Relaxed structures from a DFT study of Al on Si's site next to C on O's site in SiO2 (P3221)

They can include metastable forms, forms that only their symmetry keeps from distorting, and reference structures, such as a clean host or a free molecule. Many lattices were held, and may come from another functional. Learned potentials proposed many of the starting structures, and made any amorphous part.

A supercell with the defect (1 Al, 1 C, 47 O and 23 Si atoms, charge +3), relaxed in r2SCAN:
72
Lattice="0 -8.5203 -5.416 0 8.5203 -5.416 9.8384 0 -5.416" pbc="T T T"
O 8.244 0.557 -13.817
O 6.254 -1.038 -13.298
O 8.726 3.059 -13.209
Si 7.233 0.092 -12.635
Si 9.66 4.222 -12.608
O 6.248 1.274 -12.175
O 8.547 -2.891 -12.147
O 8.681 5.339 -11.94
O 3.098 -0.646 -11.426
O 8.056 -0.467 -11.368
O 5.718 3.725 -11.422
Si 3.845 -1.981 -10.901
Si 8.597 -1.918 -10.872
Si 6.261 2.284 -10.919
Si 8.607 6.458 -10.821
O 7.746 2.396 -10.317
O 7.685 -6.049 -10.177
O 5.251 -1.718 -10.212
O 2.835 2.42 -10.225
O 2.808 -2.547 -9.724
O 7.689 -2.489 -9.659
O 5.313 1.719 -9.726
O 0.302 1.874 -9.679
O 7.708 5.907 -9.499
Si 1.518 -1.794 -9.26
Si 8.679 1.934 -9.07
Si 3.894 1.987 -9.05
Si 8.66 -6.522 -8.993
Si 6.233 -2.261 -9.023
Si 6.165 6.365 -8.992
O 5.669 -3.654 -8.431
O 8.212 0.581 -8.311
O 3.343 0.651 -8.336
O 6.037 4.896 -8.163
O 3.956 3.207 -7.996
O 8.632 3.181 -8.041
Al 7.891 4.686 -7.951
O 1.444 -1.026 -7.909
O 3.846 -5.452 -7.792
O 6.268 -1.162 -7.84
Si 4.788 -4.262 -7.225
O 1.208 -3.982 -7.198
Si 7.201 -0.018 -7.203
Si 4.828 4.238 -7.159
Si 2.402 0.099 -7.145
O 3.921 5.471 -6.688
O 1.301 -7.438 -6.599
O 3.791 -3.126 -6.632
O 6.269 1.143 -6.583
O 1.423 1.216 -6.571
C 1.148 -4.822 -6.466
O 3.249 -0.624 -5.998
O 5.712 3.62 -5.986
O 0.778 3.682 -6.001
O 8.026 -0.682 -5.936
Si 1.397 -6.447 -5.366
Si 3.692 -2.064 -5.43
Si 6.221 2.203 -5.368
Si 1.32 2.296 -5.363
O 0.273 -1.818 -4.887
O 5.168 -1.912 -4.757
O 2.786 2.543 -4.727
O 0.237 6.663 -4.715
O 2.683 -2.591 -4.292
O 0.348 1.735 -4.202
O 5.224 1.697 -4.217
Si 1.213 -2.3 -3.665
Si 3.776 1.979 -3.575
O 0.684 -3.668 -2.99
O 3.226 0.581 -2.969
O 1.308 -1.184 -2.493
Si 2.259 -0.058 -1.872

A supercell with the defect (1 Al, 1 C, 47 O and 23 Si atoms, charge +3), relaxed in HSE06:
72
Lattice="0 -8.5203 -5.416 0 8.5203 -5.416 9.8384 0 -5.416" pbc="T T T"
O 8.252 0.575 -13.813
O 6.271 -1.03 -13.313
O 8.731 3.074 -13.216
Si 7.242 0.094 -12.641
Si 9.67 4.223 -12.606
O 6.254 1.268 -12.175
O 8.559 -2.893 -12.148
O 8.698 5.333 -11.928
O 3.081 -0.661 -11.42
O 8.06 -0.475 -11.38
O 5.727 3.717 -11.433
Si 3.838 -1.987 -10.896
Si 8.591 -1.922 -10.876
Si 6.254 2.276 -10.923
Si 8.611 6.452 -10.816
O 7.728 2.384 -10.304
O 7.66 -6.037 -10.162
O 5.229 -1.708 -10.193
O 2.815 2.429 -10.216
O 2.795 -2.565 -9.735
O 7.667 -2.491 -9.68
O 5.289 1.719 -9.747
O 0.279 1.897 -9.701
O 7.706 5.904 -9.504
Si 1.519 -1.799 -9.263
Si 8.671 1.936 -9.067
Si 3.885 2.001 -9.056
Si 8.65 -6.506 -8.995
Si 6.226 -2.254 -9.023
Si 6.17 6.365 -8.993
O 5.665 -3.64 -8.423
O 8.216 0.591 -8.296
O 3.344 0.677 -8.323
O 6.046 4.907 -8.153
O 3.965 3.23 -8.019
O 8.631 3.188 -8.05
O 1.466 -1.02 -7.923
Al 7.895 4.688 -7.947
O 3.854 -5.448 -7.796
O 6.283 -1.158 -7.844
Si 4.793 -4.263 -7.224
O 1.208 -3.99 -7.217
Si 7.211 -0.02 -7.196
Si 4.833 4.242 -7.164
Si 2.414 0.099 -7.143
O 3.935 5.473 -6.683
O 1.305 -7.443 -6.592
O 3.794 -3.142 -6.619
O 6.279 1.13 -6.568
O 1.43 1.196 -6.551
C 1.154 -4.823 -6.486
O 3.266 -0.637 -6.012
O 5.703 3.604 -5.999
O 0.785 3.665 -6.01
O 8.032 -0.694 -5.938
Si 1.389 -6.446 -5.369
Si 3.692 -2.072 -5.428
Si 6.21 2.197 -5.367
Si 1.314 2.285 -5.358
O 0.256 -1.822 -4.874
O 5.16 -1.925 -4.744
O 2.768 2.539 -4.707
O 0.23 6.663 -4.698
O 2.669 -2.584 -4.301
O 0.332 1.735 -4.207
O 5.205 1.693 -4.227
Si 1.209 -2.294 -3.664
Si 3.77 1.98 -3.569
O 0.694 -3.657 -2.976
O 3.233 0.587 -2.948
O 1.312 -1.173 -2.503
Si 2.259 -0.059 -1.866

A supercell with the defect (1 Al, 1 C, 47 O and 23 Si atoms, charge +3), relaxed in PBEsol:
72
Lattice="0 -8.5203 -5.416 0 8.5203 -5.416 9.8384 0 -5.416" pbc="T T T"
O 8.259 0.57 -13.879
O 6.282 -1.031 -13.288
O 8.65 3.063 -13.147
Si 7.283 0.105 -12.657
Si 9.65 4.189 -12.558
O 6.304 1.306 -12.198
O 8.567 -2.914 -12.111
O 8.666 5.351 -11.964
O 5.797 3.791 -11.478
O 8.123 -0.441 -11.383
O 2.73 -0.813 -11.067
Si 6.319 2.345 -10.957
Si 8.615 -1.91 -10.859
Si 8.647 6.494 -10.853
Si 3.864 -2.135 -10.82
O 2.816 2.302 -10.263
O 7.786 2.489 -10.302
O 5.25 -1.646 -10.219
O 7.552 -5.949 -10.135
O 5.352 1.785 -9.775
O 2.825 -2.78 -9.719
Si 1.738 -1.564 -9.684
O 7.685 -2.445 -9.633
O 7.776 5.925 -9.498
Si 8.676 1.919 -9.058
Si 3.938 2.061 -9.082
Si 8.58 -6.452 -8.996
Si 6.218 -2.235 -9.01
Si 6.216 6.371 -8.997
O 5.606 -3.652 -8.508
O 1.632 -0.817 -8.289
O 8.123 0.582 -8.321
O 3.598 0.795 -8.161
O 3.92 3.412 -8.186
O 6.127 4.888 -8.15
O 8.742 3.17 -8.016
Al 8.001 4.696 -7.99
O 6.191 -1.169 -7.793
O 3.835 -5.486 -7.736
Si 4.784 -4.257 -7.246
O 1.251 -3.885 -7.173
Si 7.132 -0.001 -7.181
Si 2.462 0.127 -7.225
Si 4.831 4.293 -7.225
O 3.975 5.614 -6.808
O 3.78 -3.148 -6.616
O 1.413 1.197 -6.635
O 6.207 1.179 -6.574
O 1.147 -7.476 -6.548
C 1.184 -4.787 -6.507
O 3.168 -0.672 -6.013
O 7.973 -0.657 -5.921
O 0.753 3.623 -5.934
O 5.48 3.599 -5.938
Si 1.335 -6.387 -5.385
Si 3.686 -2.078 -5.415
Si 1.288 2.193 -5.352
Si 6.101 2.205 -5.329
O 0.299 6.726 -4.867
O 0.292 -1.841 -4.849
O 5.179 -1.911 -4.745
O 2.728 2.356 -4.616
O 0.216 -6.442 -4.292
O 2.707 -2.614 -4.239
O 0.31 1.565 -4.218
O 5.174 1.581 -4.158
Si 1.22 -2.361 -3.631
Si 3.748 1.872 -3.453
O 0.714 -3.743 -2.95
O 3.293 0.495 -2.655
O 1.271 -1.255 -2.423
Si 2.129 -0.106 -1.735

A supercell with the defect (1 Al, 1 C, 47 O and 23 Si atoms, charge +3), relaxed in RPBE:
72
Lattice="0 -8.5203 -5.416 0 8.5203 -5.416 9.8384 0 -5.416" pbc="T T T"
O 8.246 0.564 -13.885
O 6.265 -1.044 -13.266
O 8.654 3.059 -13.146
Si 7.274 0.103 -12.648
Si 9.651 4.2 -12.566
O 6.28 1.294 -12.173
O 8.559 -2.927 -12.103
O 8.644 5.362 -11.991
O 5.787 3.798 -11.452
O 8.144 -0.433 -11.383
O 2.727 -0.798 -11.046
Si 8.633 -1.909 -10.86
Si 6.314 2.345 -10.935
Si 8.642 6.491 -10.856
Si 3.865 -2.124 -10.804
O 2.836 2.348 -10.293
O 7.797 2.489 -10.304
O 7.591 -5.938 -10.161
O 5.268 -1.643 -10.222
O 2.839 -2.782 -9.687
Si 1.725 -1.586 -9.65
O 5.361 1.794 -9.728
O 7.717 -2.44 -9.614
O 7.767 5.918 -9.497
Si 8.686 1.913 -9.054
Si 3.918 2.051 -9.075
Si 8.596 -6.458 -9
Si 6.237 -2.238 -9.004
Si 6.203 6.373 -8.996
O 5.643 -3.67 -8.507
O 8.145 0.552 -8.337
O 1.56 -0.87 -8.235
O 3.538 0.739 -8.226
O 6.088 4.87 -8.171
O 3.865 3.366 -8.116
O 8.717 3.149 -7.988
Al 7.977 4.681 -7.979
O 6.189 -1.173 -7.778
O 3.84 -5.481 -7.742
O 1.252 -3.907 -7.252
Si 4.793 -4.251 -7.245
Si 7.143 0 -7.182
Si 2.42 0.119 -7.224
Si 4.802 4.285 -7.207
O 3.945 5.613 -6.794
O 1.389 1.223 -6.651
O 1.147 -7.454 -6.568
O 3.789 -3.117 -6.642
O 6.212 1.196 -6.596
C 1.168 -4.773 -6.537
O 3.152 -0.64 -5.993
O 7.994 -0.636 -5.91
O 5.494 3.621 -5.92
O 0.764 3.663 -5.925
Si 1.344 -6.371 -5.393
Si 3.694 -2.057 -5.424
Si 1.301 2.22 -5.355
Si 6.124 2.214 -5.334
O 0.327 -1.835 -4.878
O 0.302 6.682 -4.868
O 5.195 -1.866 -4.766
O 2.762 2.371 -4.645
O 0.252 -6.471 -4.271
O 2.737 -2.623 -4.235
O 0.338 1.59 -4.201
O 5.206 1.573 -4.156
Si 1.238 -2.36 -3.64
Si 3.767 1.872 -3.464
O 0.721 -3.75 -2.969
O 3.307 0.487 -2.666
O 1.267 -1.25 -2.426
Si 2.132 -0.1 -1.737
